Relaxed structures: Rh3Al on amorphous Al2O3

The learned potential PET-MAD made the oxide and the electrode by melting and quenching. DFT then relaxed the atoms toward forces of 0.1 eV/Å.

A periodic stack of oxide and electrode (Al79O87Rh63), relaxed in r2SCAN:
229
Lattice="10.5 0 0 0 10.5 0 0 0 26.5505" pbc="T T T"
O 7.474 8.085 0.154
Al 9.856 2.997 0.46
O 1.823 5.61 0.525
O 6.872 5.343 0.71
Al 0.181 6.03 0.728
O 1.15 2.882 1.101
O 4.19 1.401 1.213
O 4.038 4.301 1.173
O 9.018 1.58 1.266
O 6.447 2.875 1.38
O 9.796 4.6 1.406
O 2.348 9.274 1.414
Al 4.824 10.115 1.545
O 6.612 10.392 1.483
Al 9.882 0.031 1.594
Al 7.336 1.431 1.796
Al 7.175 8.687 1.817
Al 2.731 5.236 1.945
Al 4.774 2.867 1.978
O 0.199 7.33 1.995
O 5.401 8.337 2.027
O 0.765 0.732 2.358
O 8.89 9.273 2.393
Al 6.874 5.574 2.465
Al 1.724 8.048 2.496
O 2.989 6.861 2.7
O 7.702 7.125 2.706
Al 1.238 2.549 2.85
Al 2.321 0.059 2.95
Al 9.472 4.4 3.141
Al 9.339 7.582 3.194
O 4.081 10.258 3.214
O 7.748 4.276 3.305
Al 4.618 7.353 3.256
O 2.03 4.363 3.364
O 5.367 5.749 3.37
O 7.319 1.527 3.514
O 5.145 3.119 3.69
O 2.447 1.681 3.784
O 10.257 2.966 3.795
O 9.817 5.872 3.926
O 1.474 9.192 3.864
Al 6.955 3.082 4.391
Al 4.742 4.507 4.759
O 4.588 8.23 4.776
O 9.741 8.058 4.887
Al 4.697 10.001 4.885
O 9.52 0.269 4.98
Al 7.75 0.633 4.987
Al 2.199 4.864 5.156
Al 0.231 9.46 5.193
Al 9.901 2.017 5.312
O 3.662 5.863 5.315
O 6.308 10.344 5.357
Al 2.625 1.849 5.545
O 8.179 2.334 5.607
O 6.268 4.245 5.602
Al 9.944 6.428 5.592
O 3.242 3.499 5.696
O 3.402 0.283 5.918
O 0.945 1.923 6.075
O 0.964 5.676 6.116
Al 4.376 7.243 6.241
O 8.563 5.982 6.541
O 0.976 9.394 6.737
O 5.927 6.745 6.795
Al 6.931 5.299 6.851
O 3.477 8.277 7.272
Al 2.587 9.798 7.329
Al 1.206 5.801 8.085
Rh 0.439 1.481 8.174
Rh 2.787 3.934 8.274
Al 8.786 6.65 8.263
Rh 5.276 4.405 8.548
Rh 0.155 8.116 8.549
Rh 3.853 0.845 8.961
Rh 6.287 6.834 8.975
Al 5.897 2.19 9.117
Rh 10.383 3.842 9.078
Rh 7.81 4.547 9.219
Rh 8.315 1.956 9.272
Rh 3.94 8.78 9.36
Al 9.717 10.261 9.402
Rh 3.789 6.082 9.601
Al 2.07 2.221 9.742
Rh 8.058 8.52 9.88
Rh 1.676 10.117 10.116
Rh 6.201 10.338 10.085
Rh 10.038 6.077 10.293
Rh 1.813 7.363 10.297
Rh 1.84 4.7 10.7
Rh 10.381 1.848 10.813
Rh 4.167 3.163 10.776
Rh 5.865 5.159 10.966
Al 5.243 7.8 11.112
Al 8.521 3.631 11.35
Al 7.921 6.538 11.438
Rh 4.064 10.455 11.414
Rh 8.392 0.315 11.45
Rh 6.544 2.214 11.53
Rh 10.218 8.638 11.54
Rh 2.137 2.07 12.151
Al 2.441 8.633 12.24
Rh 3.574 6.3 12.29
Rh 7.05 8.849 12.32
Rh 0.132 3.799 12.512
Al 0.382 0.242 12.582
Rh 0.832 6.438 12.754
Al 6.433 4.014 13.249
Al 2.493 4.245 13.179
Rh 4.498 2.329 13.314
Rh 6.126 6.514 13.263
Rh 6.299 0.472 13.505
Rh 8.684 5.162 13.5
Rh 4.643 8.825 13.492
Rh 8.461 2.307 13.633
Rh 8.993 7.68 13.6
Rh 2.741 0.203 13.683
Rh 8.851 10.257 14.02
Rh 0.798 8.773 14.138
Al 0.412 2.429 14.482
Rh 4.399 4.803 14.58
Al 2.567 6.693 14.637
Rh 0.661 4.94 14.958
Rh 6.879 8.45 14.98
Rh 2.736 2.784 15.303
Rh 6.415 2.721 15.421
Rh 4.487 0.75 15.456
Rh 6.845 5.447 15.508
Rh 3.063 8.965 15.614
Rh 1.179 0.446 15.707
Al 6.981 0.333 15.883
Al 8.79 3.773 15.88
Rh 9.141 6.493 15.86
Rh 4.831 7.009 15.993
Al 9.291 9.016 16.112
Rh 9.269 1.218 16.236
Rh 1.017 7.65 16.576
Rh 0.585 3.008 16.947
Al 5.07 4.326 16.945
Rh 2.68 5.224 17.016
Rh 5.298 9.384 17.125
Rh 7.101 7.524 17.368
Rh 2.972 0.374 17.532
Al 0.166 5.387 17.494
Rh 5.162 1.854 17.617
Rh 7.605 2.435 17.832
Al 3.222 7.65 17.754
Rh 0.339 9.932 17.812
Rh 8.152 5.151 17.92
Al 2.904 2.865 17.981
Rh 7.956 10.143 17.956
Rh 9.494 7.573 18.222
O 3.63 7.927 19.445
Al 2.676 5.275 19.548
O 2.554 3.427 19.67
Al 5.21 8.825 19.732
O 7.036 4.692 19.919
Al 8.723 4.096 20.048
O 6.855 9.762 19.996
O 6.241 7.313 20.142
O 8.055 2.261 20.33
O 9.466 8.015 20.308
O 10.345 3.292 20.497
O 1.618 6.493 20.452
Al 7.745 8.251 20.484
Al 5.822 5.663 20.661
Al 7.073 0.838 20.829
O 0.569 0.983 20.779
O 4.022 5.474 20.834
Al 1.551 2.651 20.883
Al 10.482 6.823 21.094
Al 3.035 7.804 21.115
Al 9.536 1.708 21.242
O 9.442 5.382 21.27
O 4.518 9.036 21.443
O 5.586 1.018 21.721
O 1.832 8.985 21.687
O 8.534 0.285 21.798
O 2.626 1.519 21.899
Al 1.476 0.152 22.001
O 1.708 4.126 22.132
Al 10.431 4.26 22.284
O 7.61 8.213 22.263
Al 4.226 1.791 22.521
O 6.17 5.587 22.462
Al 3.213 5.003 22.565
O 4.508 3.515 22.728
O 2.922 7.001 22.748
O 9.944 2.58 22.771
O 0.152 7.122 22.916
Al 5.162 9.775 22.974
Al 6.59 7.147 23.213
Al 8.342 9.678 23.196
Al 1.461 8.283 23.331
Al 6.046 4.066 23.435
O 7.379 2.885 23.545
O 0.747 10.117 23.566
O 6.726 10.207 23.724
O 5.185 8.053 23.785
O 4.266 0.636 23.908
O 9.737 4.803 23.893
Al 9.403 6.562 24.188
Al 9.169 3.092 24.279
O 3.329 5.305 24.348
O 9.083 8.536 24.314
Al 7.166 1.274 24.373
O 8.866 0.792 24.486
Al 3.776 7.096 24.475
O 7.511 6.466 24.564
O 2.412 8.282 24.926
Al 0.055 0.435 25.038
O 5.713 4.292 25.169
O 0.176 2.367 25.418
O 3.406 2.788 25.602
Al 4.477 1.211 25.731
O 6.168 1.766 25.691
O 1.783 0.51 25.842
Al 4.044 4.633 25.829
O 8.481 3.402 25.924
O 4.737 6.557 25.949
O 9.905 6.833 25.94
Al 9.071 8.429 26.031
Al 6.518 6.644 26.094
Al 1.846 2.249 26.155
Al 2.645 9.507 26.214
O 4.333 9.961 26.327
Al 6.809 3.637 26.387
O 10.029 9.844 26.498

A periodic stack of oxide and electrode (Al79O87Rh63), relaxed in r2SCAN:
229
Lattice="10.5 0 0 0 10.5 0 0 0 27.2307" pbc="T T T"
Al 2.997 6.136 0.293
Al 0.515 0.76 0.413
O 6.444 3.585 0.411
Al 6.042 1.884 0.536
O 9.177 4.615 0.46
O 4.258 1.542 0.582
O 3.716 4.377 0.624
O 6.41 6.078 0.577
Al 3.022 2.796 0.811
Al 3.741 10.321 0.824
O 1.905 10.12 0.874
O 1.25 6.197 1.03
Al 5.813 7.717 1.197
Al 1.28 8.133 1.162
Al 7.548 4.877 1.253
O 9.929 8.304 1.3
Al 10.29 5.424 1.594
O 4.163 6.947 1.55
O 5.098 9.543 1.678
O 10.334 1.395 1.904
O 6.442 1.387 2.18
O 8.836 6.211 2.345
O 2.518 2.639 2.514
O 8.32 9.895 2.636
O 6.775 7.863 2.675
Al 6.505 10.117 2.74
O 0.414 4.325 2.78
O 2.033 8.082 2.816
Al 8.641 8.079 2.759
Al 0.755 2.607 2.873
O 7.432 4.226 2.899
Al 3.452 6.923 3.184
Al 9.469 0.626 3.422
Al 6.759 2.674 3.405
O 2.889 5.322 3.603
Al 3.28 3.602 3.876
O 5.058 3.062 4.049
Al 8.16 5.537 4.019
O 8.137 1.759 4.095
O 0.233 1.721 4.259
Al 1.241 8.523 4.336
O 10.37 9.646 4.323
O 6.185 9.696 4.399
Al 0.973 5.166 4.46
O 8.499 7.483 4.454
O 4.473 7.561 4.52
Al 6.342 7.777 4.541
O 9.661 5.038 4.83
O 6.585 5.938 4.927
O 1.795 3.634 4.994
O 1.139 6.894 5.027
O 2.425 9.213 5.436
O 3.422 1.595 5.522
Al 4.952 2.387 5.742
Al 0.892 2.301 5.811
Al 8.124 1.974 5.916
O 7.592 3.702 5.92
Al 3.771 8.194 6.034
O 6.326 1.384 6.114
O 8.52 0.194 6.237
Al 10.118 9.984 6.154
Al 6.427 10.071 6.16
Al 8.491 7.556 6.256
O 6.897 8.311 6.294
Al 2.876 0.189 6.388
O 0.995 0.599 6.445
O 9.787 2.774 6.486
Al 6.49 4.942 6.5
Al 9.375 4.572 6.553
O 4.876 3.919 6.665
O 10.086 8.265 6.714
O 4.566 9.674 6.674
O 0.502 5.29 7.031
O 8.267 5.968 6.975
Al 1.055 6.967 6.978
O 2.937 7.052 7.091
Al 3.829 3.613 8.182
Rh 1.624 1.626 8.287
Rh 9.554 2.958 8.664
Rh 7.668 0.778 8.755
Rh 1.542 4.42 8.803
Al 3.305 6.425 8.81
Rh 7.519 5.41 8.909
Rh 5.414 9.627 8.922
Rh 1.275 9.246 8.984
Al 3.269 0.264 9.136
Rh 5.272 1.75 9.284
Al 7.631 8.865 9.499
Rh 9.998 0.447 9.65
Al 7.255 3.128 9.599
Rh 5.579 7.061 9.629
Rh 5.138 4.541 10.046
Rh 1.182 6.808 10.059
Al 9.683 4.99 10.201
Al 0.772 2.478 10.425
Rh 3.401 8.541 10.357
Rh 3.138 2.748 10.457
Rh 9.869 8.648 10.539
Rh 8.101 7.018 11.065
Al 7.421 0.642 11.187
Rh 2.005 0.413 11.263
Al 4.533 0.392 11.336
Rh 9.069 2.51 11.274
Rh 5.967 8.84 11.41
Rh 1.334 4.629 11.52
Rh 7.487 4.587 11.608
Rh 5.772 2.588 11.823
Rh 3.047 6.578 12.1
Rh 1.354 8.568 12.125
Rh 5.659 6.334 12.207
Rh 9.781 0.152 12.281
Al 3.896 4.195 12.383
Al 10.315 6.666 12.519
Al 8.04 8.88 12.813
Rh 1.098 2.381 12.971
Rh 9.655 4.365 13.094
Rh 3.775 9.104 13.082
Rh 6.079 0.291 13.271
Rh 3.654 1.637 13.377
Rh 8.004 2.178 13.64
Rh 7.913 6.41 13.657
Al 1.706 10.481 13.71
Rh 6.158 4.201 13.911
Rh 1.928 4.774 14.052
Rh 10.077 8.677 14.203
Rh 1.92 7.347 14.26
Rh 6.034 8.248 14.297
Rh 4.242 6.023 14.38
Rh 10.204 0.907 14.797
Rh 7.896 10.24 14.989
Al 3.922 3.555 15.107
Rh 10.245 6.106 15.108
Al 4.309 10.383 15.132
Rh 0.1 3.344 15.214
Rh 5.863 1.848 15.378
Rh 8.253 4.458 15.447
Rh 2.216 1.552 15.795
Al 6.296 6.232 15.948
Rh 1.982 9.345 15.86
Rh 8.216 7.846 16.008
Al 8.264 2.003 16.157
Rh 4.176 7.907 16.203
Al 10.015 9.595 16.478
Rh 1.903 6.473 16.704
Rh 6.173 9.53 16.721
Rh 1.932 3.939 16.9
Rh 4.175 5.306 16.983
Rh 6.381 3.876 17.145
Rh 0.007 1.845 17.323
Rh 4.188 2.677 17.421
Al 10.092 4.585 17.384
Rh 3.762 0.004 17.494
Rh 10.241 7.355 17.613
Rh 8.081 5.804 17.773
Rh 8.437 0.159 17.946
Al 6.189 1.272 17.88
Al 2.972 8.136 18.245
Rh 1.104 9.759 18.267
Rh 8.336 2.915 18.386
Rh 2.188 1.761 18.547
Al 10.164 0.801 19.836
O 3.523 8.174 19.953
O 0.827 2.091 20.137
O 0.701 9.687 20.434
O 6.675 6.706 20.517
O 9.588 7.523 20.729
Al 5.006 7.463 20.786
O 6.207 3.356 20.975
Al 2.243 8.988 20.966
O 1.308 4.957 21.135
O 4.408 5.724 21.064
Al 6.097 5.051 21.181
Al 0.362 6.431 21.337
O 9.291 0.462 21.356
Al 0.804 3.209 21.467
Al 9.686 9.21 21.535
Al 8.081 6.919 21.782
O 1.737 7.491 21.842
Al 3.161 4.702 21.853
O 5.177 8.718 21.946
O 6.932 0.873 22.132
O 2.469 3.066 22.088
Al 5.924 2.34 22.427
O 8.123 8.607 22.407
O 2.692 10.022 22.354
O 9.939 2.846 22.471
Al 8.576 1.71 22.615
O 9.683 6.005 22.608
O 7.042 5.62 22.651
O 4.643 3.706 23.033
O 0.102 9.364 23.107
Al 4.428 9.749 23.113
Al 7.25 9.955 23.12
O 4.548 1.121 23.184
O 3.071 5.602 23.41
Al 3.349 2.375 23.459
O 7.35 2.887 23.49
Al 2.388 7.168 23.459
Al 1.433 10.457 23.535
Al 7.21 4.537 24.033
O 8.492 0.425 24.104
O 1.721 1.57 24.114
Al 10.221 5.594 24.206
O 3.466 8.381 24.159
O 5.97 9.613 24.311
O 0.89 6.966 24.416
Al 4.165 4.757 24.561
Al 0.05 8.524 24.669
O 8.664 5.042 24.937
O 3.184 3.316 25.057
O 5.867 4.631 25.193
O 1.396 9.642 25.187
O 0.543 4.331 25.261
Al 1.511 2.829 25.368
O 9.272 8.039 25.663
Al 2.893 8.856 25.738
Al 8.52 0.962 25.761
O 9.502 2.322 26.014
O 3.987 5.912 26.036
Al 6.018 9.78 26.044
Al 9.467 3.999 26.088
O 4.261 9.739 26.43
O 6.815 0.864 26.491
Al 5.335 4.918 26.904
O 9.549 10.446 26.877
O 2.377 7.821 27.007
O 1.574 2.201 27.075
Al 8.853 8.806 27.13
O 6.982 8.716 27.177

A periodic stack of oxide and electrode (Al79O87Rh63), relaxed in r2SCAN:
229
Lattice="10.5 0 0 0 10.5 0 0 0 26.9646" pbc="T T T"
O 4.412 2.296 0.018
O 6.566 3.955 0.174
O 9.952 7.3 0.281
Al 4.877 3.983 0.42
Al 5.578 8.498 0.429
O 5.637 10.225 0.353
O 0.079 1.562 0.717
Al 0.313 3.346 0.893
Al 2.152 5.288 0.918
O 7.302 8.085 0.859
Al 5.434 1.215 1.126
O 3.917 8.247 1.074
O 0.354 9.428 1.395
Al 7.599 3.515 1.477
O 1.963 3.604 1.598
O 9.341 3.832 1.756
O 7.052 1.786 1.865
O 1.352 6.423 2.03
Al 0.046 7.706 2.066
Al 0.43 0.519 2.157
O 4.547 4.061 2.202
O 5.7 6.95 2.529
O 4.365 1.425 2.551
Al 3.155 2.855 2.67
O 8.99 6.856 2.693
Al 4.069 7.715 2.737
Al 7.38 7.72 2.696
O 7.269 4.672 2.763
O 1.91 1.058 2.869
Al 5.618 5.211 3.034
Al 7.771 0.704 3.091
O 9.54 0.677 3.205
O 7.233 9.514 3.164
Al 9.093 5.088 3.28
Al 3.358 0.302 3.456
O 3.32 6.406 3.65
O 3.919 9.158 3.773
O 0.324 4.791 3.912
Al 1.472 6.227 3.892
O 0.611 7.866 3.946
O 2.744 3.352 4.318
O 7.183 7.512 4.663
O 5.47 5.353 4.76
O 7.684 1.064 4.864
Al 9.586 0.732 5.042
O 8.406 5.006 5.007
Al 7.293 9.235 4.979
O 3.487 0.717 5.167
O 10.01 2.466 5.258
Al 1.025 3.575 5.27
Al 3.828 5.939 5.413
O 8.958 9.49 5.425
Al 6.997 5.985 5.477
Al 0.012 8.642 5.462
O 0.661 10.375 5.546
O 2.007 5.789 5.612
Al 4.244 9.359 5.609
Al 3.614 2.676 5.746
O 5.916 9.96 5.825
O 5.328 2.413 6.003
Al 9.045 3.746 6.097
O 4.167 7.576 6.118
Al 2.068 0.53 6.342
Al 6.604 1.211 6.364
O 2.006 2.311 6.462
O 3.995 4.407 6.569
O 0.085 4.435 6.655
O 0.086 7.475 6.739
O 7.566 3.037 6.759
O 2.946 9.568 6.894
Al 5.863 3.845 7.063
O 6.563 5.55 7.116
Al 0.938 5.956 7.085
Al 3.4 8.011 7.781
Al 3.584 4.579 8.349
Rh 5.105 6.449 8.809
Rh 6.089 0.506 8.91
Rh 7.612 3.294 8.902
Rh 10.041 7.323 8.906
Rh 8.582 0.72 9.043
Rh 7.714 5.907 9.002
Rh 2.208 6.317 9.198
Rh 7.618 8.621 9.205
Rh 4.904 2.768 9.311
Al 9.95 2.795 9.501
Al 3.325 0.772 9.7
Rh 1.792 8.931 9.69
Rh 4.764 9.042 9.692
Rh 2.129 3.331 9.821
Rh 0.917 0.934 10.061
Al 9.77 9.365 10.145
Rh 0.13 5.167 10.201
Al 6.371 7.068 10.748
Rh 5.95 4.587 10.813
Rh 7.151 1.967 10.921
Rh 8.465 4.266 11.153
Rh 3.957 7.019 11.165
Rh 8.792 6.973 11.187
Al 6.887 9.758 11.244
Al 0.905 7.337 11.505
Rh 4.893 0.858 11.56
Rh 9.288 0.917 11.609
Al 3.857 3.247 11.567
Rh 2.176 5.147 11.829
Rh 3.251 9.36 11.787
Rh 0.394 3.071 11.853
Rh 0.795 9.754 12.122
Rh 2.321 1.508 12.562
Rh 8.813 9.094 12.765
Rh 5.859 2.85 12.971
Rh 4.606 5.302 13.037
Rh 10.179 5.486 12.952
Al 8.678 2.86 13.141
Rh 6.296 7.604 13.077
Rh 7.287 0.589 13.448
Rh 7.248 5.01 13.402
Rh 2.727 7.228 13.477
Rh 5.045 9.674 13.586
Rh 10.152 0.598 14.005
Al 2.656 3.983 14
Al 8.487 7.008 14.112
Rh 0.305 8.082 14.238
Rh 2.425 9.814 14.219
Rh 0.274 3.269 14.471
Rh 4.11 1.741 14.575
Al 1.731 1.48 15.235
Rh 7.606 2.47 15.243
Rh 5.435 3.933 15.232
Rh 1.085 5.767 15.243
Al 8.578 9.707 15.26
Rh 3.74 5.941 15.509
Rh 6.041 0.275 15.645
Rh 8.968 4.97 15.55
Rh 6.418 6.397 15.645
Al 4.835 8.356 15.73
Rh 2.295 7.96 16.152
Rh 2.976 3.529 16.434
Rh 9.393 7.496 16.407
Rh 0.592 9.836 16.41
Rh 9.761 1.68 16.456
Rh 3.461 10.418 16.574
Rh 0.514 3.893 17.003
Rh 4.928 2.067 17.128
Rh 7.084 8.916 17.083
Rh 7.138 4.091 17.366
Rh 1.688 1.57 17.605
Al 4.812 4.861 17.581
Rh 7.37 1.283 17.674
Rh 2.17 5.743 17.72
Al 7.185 6.507 17.931
Al 9.24 10.224 17.899
Rh 4.701 7.236 17.956
Al 0.69 7.828 18.149
Rh 9.567 5.638 18.291
Al 5.395 10.271 18.251
Al 9.206 3.057 18.363
Rh 8.744 8.113 18.944
Al 7.243 3.915 19.799
O 1.187 7.969 19.93
O 1.937 5.057 20.012
O 8.79 2.953 20.104
O 3.989 7.644 20.107
O 5.308 10.241 20.088
Al 2.487 6.707 20.173
O 5.965 2.894 20.505
Al 6.249 1.125 20.784
O 0.794 2.27 20.782
Al 8.816 6.436 20.772
Al 4.151 9.179 20.928
O 2.604 10.153 20.901
O 7.445 5.292 21.032
Al 1.039 9.308 21.013
O 10.203 10.452 20.977
Al 1.746 3.754 21.106
O 8.323 8.158 21.088
Al 9.57 1.757 21.172
O 3.179 2.648 21.186
O 7.882 0.736 21.294
Al 2.139 1.259 21.446
Al 8.699 9.726 21.684
Al 4.732 3.129 21.836
O 4.673 5.015 21.845
O 2.397 6.665 22.055
O 5.301 1.291 22.281
O 9.755 6.256 22.338
Al 6.36 5.117 22.389
O 4.367 8.605 22.626
Al 4.094 6.572 22.728
O 0.791 8.724 22.677
O 9.613 2.384 22.873
Al 0.859 6.974 22.861
O 6.722 3.531 23.047
O 1.55 3.841 22.952
O 1.48 0.858 23.05
O 5.99 6.554 23.328
O 9.03 9.883 23.437
O 4.355 3.185 23.706
Al 8.213 2.962 23.801
Al 5.569 1.892 23.914
Al 0.743 2.315 23.874
Al 0.339 10.084 23.86
Al 2.907 4.053 24.123
Al 9.229 5.955 24.07
Al 4.635 9.536 24.154
O 3.466 5.792 24.313
O 7.263 1.532 24.525
O 0.383 6.444 24.497
O 6.434 9.259 24.465
O 8.829 4.386 24.559
O 4.406 0.71 24.709
Al 6.566 7.47 24.678
Al 7.899 10.37 24.727
O 10.431 1.119 24.971
O 2.166 2.747 25.149
O 8.26 7.198 25.054
O 3.602 8.555 25.189
O 0.758 9.243 25.412
Al 3.763 6.734 25.843
Al 3.232 1.469 25.874
O 5.514 7.205 26.064
Al 0.542 6.447 26.216
O 8.792 9.886 26.202
Al 2.307 8.975 26.328
Al 0.116 0.154 26.463
O 2.115 7.129 26.551
Al 8.595 8.169 26.637
O 2.291 0.225 26.672
O 0.739 4.8 26.819
O 3.703 5.226 26.942

A periodic stack of oxide and electrode (Al79O87Rh63), relaxed in r2SCAN:
229
Lattice="10.5 0 0 0 10.5 0 0 0 27.7958" pbc="T T T"
O 8.271 10.027 0.013
Al 1.797 8.584 0.07
Al 3.947 1.643 0.231
O 4.907 3.135 0.437
O 5.284 0.361 0.548
Al 9.54 5.727 0.473
O 5.921 8.004 0.451
Al 2.299 5.972 0.604
O 7.575 2.055 0.655
O 9.059 4.025 0.711
Al 4.632 9.222 0.766
Al 9.991 10.051 0.804
Al 7.018 0.429 0.873
O 8.404 6.833 1.015
Al 6.56 3.538 1.098
O 10.131 1.276 1.221
O 0.614 5.64 1.223
O 2.66 7.55 1.431
O 1.34 9.808 1.357
Al 1.483 1.094 1.596
Al 6.831 6.888 1.609
O 5.95 5.314 1.699
Al 9.069 2.633 1.803
O 3.136 1.748 2.04
O 2.781 4.92 2.106
O 9.61 9.13 2.224
O 4.221 9.42 2.481
O 6.983 10.21 2.548
Al 4.42 5.293 2.609
Al 1.083 4.726 2.701
O 7.487 3.058 2.829
O 0.096 3.23 2.826
Al 3.151 8.093 3.02
O 7.071 7.617 3.244
Al 8.187 9.049 3.26
O 0.985 0.691 3.427
Al 3.754 2.478 3.52
O 4.383 6.857 3.461
Al 0.416 9.494 3.455
Al 5.439 10.231 3.566
O 4.7 4.021 3.793
O 5.194 1.466 3.888
O 1.785 8.472 4.083
Al 0.76 2.239 4.195
Al 6.834 2.273 4.314
O 1.01 5.391 4.304
O 2.328 3.052 4.454
Al 5.775 7.476 4.513
O 9.428 9.172 4.545
O 7.775 0.961 4.896
O 5.409 9.106 4.854
Al 5.249 4.444 5.443
O 5.976 6.029 5.506
O 10.295 2.114 5.584
Al 2.27 4.71 5.619
O 8.726 5.23 5.622
Al 10.353 5.646 5.669
O 6.47 3.253 5.807
Al 1.759 7.961 5.918
O 2.69 6.46 6.011
Al 8.956 1.081 6.125
O 0.078 7.344 6.142
Al 9.273 8.574 6.217
O 3.825 4.065 6.399
Al 7.519 6.091 6.494
O 7.771 7.792 6.482
O 0.795 4.406 6.604
O 1.761 9.439 6.8
O 9.584 10.154 6.969
O 8.646 2.413 7.335
Al 10.466 2.968 7.275
Al 7.083 3.253 7.599
O 0.872 1.615 7.909
O 7.143 5.064 7.902
Al 0.713 10.343 7.901
Al 4.053 3.505 8.11
Rh 3.055 6.235 8.192
Rh 5.054 8.571 8.496
Rh 1.057 7.368 9.372
Rh 8.591 1.927 9.547
Rh 2.729 9.591 9.471
Rh 7.365 9.958 9.474
Al 4.998 0.209 9.615
Rh 5.891 2.654 9.633
Al 6.572 5.186 9.711
Rh 3.277 1.988 9.798
Rh 0.671 2.62 9.815
Rh 9.403 4.91 9.778
Al 9.05 7.634 9.944
Al 1.464 4.957 9.952
Rh 3.982 4.684 10.173
Al 3.824 7.287 10.177
Rh 10.472 9.695 10.213
Rh 6.507 7.699 10.353
Rh 1.755 0.742 11.39
Al 7.042 0.897 11.412
Rh 7.776 3.492 11.543
Rh 1.936 8.447 11.607
Rh 0.05 6.553 11.689
Rh 9.618 1.401 11.776
Rh 7.915 6.132 11.781
Rh 4.616 8.952 11.836
Rh 10.426 3.89 11.906
Rh 8.313 9.117 11.908
Rh 4.506 1.12 12.025
Rh 2.577 3.21 12.03
Al 5.236 3.578 12.115
Rh 2.567 5.998 12.093
Rh 5.186 6.137 12.119
Rh 0.145 9.801 12.999
Al 6.64 7.549 13.53
Rh 2.739 10.042 13.523
Rh 6.235 10.101 13.572
Rh 1.011 1.808 13.731
Rh 6.642 2.181 13.674
Al 8.615 0.509 13.842
Al 1.179 4.574 13.893
Rh 6.859 4.794 13.871
Rh 9.417 5.758 13.858
Rh 9.162 3.106 14
Rh 3.778 4.773 13.994
Rh 1.097 7.371 13.987
Rh 3.896 7.569 13.988
Al 3.629 2.097 14.176
Rh 8.915 8.331 14.458
Al 4.372 9.837 15.274
Al 0.321 9.589 15.433
Rh 5.253 3.421 15.614
Rh 5.273 6.096 15.742
Rh 2.201 0.771 15.819
Al 2.497 6.037 15.845
Rh 6.489 8.62 15.844
Rh 7.939 6.29 15.866
Rh 6.083 0.9 15.96
Rh 2.068 3.479 15.959
Rh 10.237 1.88 16.097
Rh 10.118 4.484 16.13
Rh 7.844 3.032 16.159
Rh 2.454 8.592 16.17
Rh 8.463 10.425 16.17
Rh 0.107 7.088 16.527
Al 4.018 1.749 17.07
Rh 4.026 4.524 17.602
Rh 6.592 4.771 17.578
Rh 8.495 8.276 17.585
Rh 4.593 9.315 17.733
Rh 10.44 10.258 17.805
Al 6.143 7.249 17.913
Al 8.916 5.688 17.994
Rh 3.499 6.964 17.954
Rh 1.501 4.924 18.08
Rh 8.548 1.565 18.171
Rh 6.099 2.393 18.238
Al 6.867 10.195 18.203
Rh 2.416 0.157 18.314
Al 0.623 2.312 18.473
Al 1.367 8.193 18.47
Rh 2.973 2.723 19.035
Rh 4.686 0.749 19.384
Al 9.27 7.703 19.745
O 9.22 5.883 19.774
O 10.365 2.833 20.119
O 0.535 8.146 20.14
O 1.355 5.238 20.319
Al 10.246 4.606 20.4
O 3.93 4.223 21.058
O 8.442 8.239 21.229
O 8.727 0.814 21.322
O 6.675 6.119 21.54
Al 9.52 2.293 21.592
Al 2.482 5.374 21.643
Al 3.067 2.701 21.71
O 9.067 4.088 21.78
Al 5.215 5.15 21.817
Al 1.188 8.315 21.752
O 2.155 1.235 21.996
Al 8.898 9.774 22.005
O 2.745 8.963 22.326
O 3.949 6.295 22.36
Al 7.763 5.028 22.468
O 1.389 6.715 22.477
Al 7.23 7.66 22.464
O 2.042 3.984 22.727
O 0.057 9.391 22.665
O 6.318 4.06 22.943
O 5.659 8.296 23.009
Al 2.828 0.107 23.06
Al 3.962 7.889 23.139
O 4.045 2.567 23.247
O 7.732 9.449 23.287
O 9.806 2.121 23.385
O 8.107 6.412 23.569
Al 6.131 9.874 23.934
O 4.386 10.371 23.872
Al 5.6 2.78 24.018
Al 1.114 6.25 24.133
O 6.815 1.412 24.273
Al 3.028 3.784 24.294
O 10.318 5.083 24.31
Al 0.298 9.452 24.428
Al 0.036 3.351 24.477
Al 8.596 1.417 24.552
O 0.073 7.657 24.748
O 1.779 10.465 24.741
O 2.587 5.507 24.78
O 3.477 8.062 24.867
Al 9.129 6.509 25.049
O 1.643 2.83 25.114
O 9.389 10.377 25.135
O 4.665 3.714 25.277
O 9.12 2.801 25.622
Al 4.035 9.751 25.616
O 5.827 9.3 25.675
Al 2.159 1.355 25.949
O 8.042 7.774 25.947
Al 3.389 6.582 25.981
O 5.272 6.379 26.068
O 3.875 1.031 26.177
Al 6.299 7.745 26.427
Al 8.936 9.201 26.429
O 9.242 5.485 26.521
Al 8.462 3.889 26.832
Al 5.061 4.544 26.812
O 1.875 7.045 26.951
O 6.804 4.262 27.142
O 0.076 9.108 27.156
O 3.528 5.28 27.346
O 3.415 9.206 27.28
O 2.032 1.552 27.694
